Relaxed point defects in MgHg2CdS4 (I-42m)

Each is one defect in a periodic cell, named by the atoms that it adds and removes. Nearby atoms may have rearranged, and its site needn't be the most stable one. Unless it was free, the lattice is the bulk crystal's, which may come from another functional.

One interstitial H atom (Cd6HHg12Mg6S24, charge +1), relaxed in HSE06:
49
Lattice="2.9196 -8.7588 -5.7753 2.9196 8.7588 -5.7753 8.7588 -2.9196 5.7753" pbc="T T T"
Hg 5.839 -2.915 -8.783
Hg 5.678 3.135 -8.447
Hg 9.208 -0.387 -8.187
S 4.331 -4.259 -7.217
S 4.322 1.493 -7.156
S 7.309 -1.542 -7.14
Cd 5.894 -5.707 -5.886
Mg 2.931 -2.864 -5.8
Mg 8.738 2.927 -5.753
Cd 5.816 5.86 -5.755
Mg 8.745 -2.945 -5.728
Cd 5.855 0.036 -5.75
S 4.09 -7.054 -4.581
S 7.327 -4.334 -4.35
S 13.175 -4.293 -4.415
S 4.341 -1.471 -4.397
S 10.166 -1.473 -4.401
S 7.355 1.509 -4.37
S 4.358 4.318 -4.397
H 4.879 -7.838 -3.831
Hg 8.833 -5.815 -2.927
Hg 5.844 -2.856 -2.9
Hg 11.654 -2.902 -2.913
Hg 2.918 0.02 -2.908
Hg 8.777 0.009 -2.851
Hg 5.868 2.917 -2.863
S 10.223 -10.197 -1.428
S 4.455 -4.361 -1.356
S 10.254 -4.381 -1.396
S 1.431 -1.388 -1.385
S 7.242 -1.381 -1.381
S 4.405 1.439 -1.393
S 10.28 1.439 -1.387
S 7.253 4.457 -1.389
S 7.322 -7.195 -1.343
Cd 8.748 -2.883 -0.011
Mg 11.667 0.001 0.006
Mg 5.837 0.051 -0.005
Cd 8.765 2.943 -0.022
Cd 8.814 -8.724 0.083
S 10.276 -7.171 1.401
S 7.262 -4.409 1.366
S 4.434 -1.4 1.382
S 10.252 -1.405 1.386
S 7.273 1.437 1.365
Hg 8.736 -5.783 2.905
Hg 5.881 -2.956 2.877
Hg 8.781 0.027 2.873
Mg 8.679 -2.923 5.666

One interstitial H atom (Cd6HHg12Mg6S24, atomic moments summing to 0.6 μB), loosely relaxed in HSE06:
49
Lattice="2.9196 -8.7588 -5.7753 2.9196 8.7588 -5.7753 8.7588 -2.9196 5.7753" pbc="T T T"
Hg 5.831 -2.924 -8.774
Hg 5.682 3.118 -8.456
Hg 9.183 -0.372 -8.204
S 4.316 -4.268 -7.208
S 4.317 1.488 -7.151
S 7.292 -1.552 -7.128
Cd 5.895 -5.706 -5.884
Mg 2.935 -2.859 -5.792
Mg 2.916 2.927 -5.77
Cd 5.822 5.86 -5.76
Mg 8.748 -2.936 -5.729
Cd 5.858 0.039 -5.748
Mg 8.747 2.94 -5.742
S 4.102 -7.063 -4.571
S 7.332 -4.328 -4.357
S 13.18 -4.29 -4.417
S 4.344 -1.466 -4.394
S 10.17 -1.467 -4.407
S 7.359 1.517 -4.373
S 4.363 4.32 -4.399
H 4.905 -7.863 -3.816
Hg 8.826 -5.815 -2.925
Hg 5.842 -2.863 -2.903
Hg 11.647 -2.908 -2.921
Hg 2.908 0.014 -2.91
Hg 8.77 0.003 -2.86
Hg 5.86 2.914 -2.867
S 10.225 -10.202 -1.422
S 4.459 -4.369 -1.356
S 10.259 -4.381 -1.385
S 1.425 -1.391 -1.38
S 7.24 -1.382 -1.376
S 4.402 1.433 -1.388
S 10.28 1.433 -1.385
S 7.248 4.455 -1.382
S 7.321 -7.178 -1.336
Cd 8.752 -2.88 -0.01
Mg 5.846 0.058 -0.007
Cd 8.772 2.947 -0.025
Cd 8.81 -8.718 0.069
S 10.283 -7.174 1.396
S 7.267 -4.397 1.374
S 4.44 -1.393 1.362
S 10.259 -1.397 1.38
S 7.28 1.445 1.362
Hg 8.734 -5.795 2.901
Hg 5.858 -2.948 2.875
Hg 8.77 0.02 2.864
Mg 8.683 -2.922 5.67

One interstitial H atom (Cd6HHg12Mg6S24, charge -1), loosely relaxed in HSE06:
49
Lattice="2.9196 -8.7588 -5.7753 2.9196 8.7588 -5.7753 8.7588 -2.9196 5.7753" pbc="T T T"
Hg 5.676 -3.16 -8.902
Hg 8.676 -0.109 -8.605
Hg 5.776 2.869 -8.579
S 7.21 -1.626 -7.237
S 4.303 -4.382 -7.077
S 4.217 1.627 -7.032
Mg 8.738 -2.95 -5.854
Cd 5.788 -0.016 -5.863
Mg 2.943 -8.707 -5.778
Cd 11.669 -0.01 -5.777
Cd 5.844 -5.847 -5.722
S 7.329 1.456 -4.468
S 7.375 -4.339 -4.388
S 4.312 -1.484 -4.391
S 10.136 -1.528 -4.449
S 4.6 4.297 -4.386
S 4.34 -7.335 -4.33
S 13.181 -4.14 -4.346
Hg 8.759 -0.008 -2.953
Hg 8.759 -5.86 -2.855
Hg 5.86 -2.898 -2.949
Hg 2.917 0.031 -2.87
Hg 11.678 -2.792 -2.83
Hg 5.991 2.875 -2.817
Hg 8.722 5.78 -2.832
S 10.275 1.439 -1.559
S 10.246 -10.267 -1.393
S 7.227 -7.293 -1.402
S 4.462 -4.411 -1.444
S 10.255 -4.406 -1.387
S 1.42 -1.418 -1.379
S 7.247 -1.389 -1.413
S 4.431 1.424 -1.368
S 7.356 4.335 -1.279
Mg 5.83 -5.848 -0.028
Mg 11.665 -5.831 0.004
Cd 3.004 -2.89 -0.033
Cd 8.741 -2.9 -0.022
Mg 5.839 0.004 0.016
Mg 11.513 0.283 0.221
Cd 8.985 2.806 0.17
S 7.228 -4.404 1.349
H 10.416 1.62 1.342
S 10.275 -7.279 1.371
S 4.451 -1.412 1.422
S 10.229 -1.449 1.408
S 7.227 1.416 1.405
Hg 8.793 -5.799 2.802
Hg 8.744 0.004 2.902
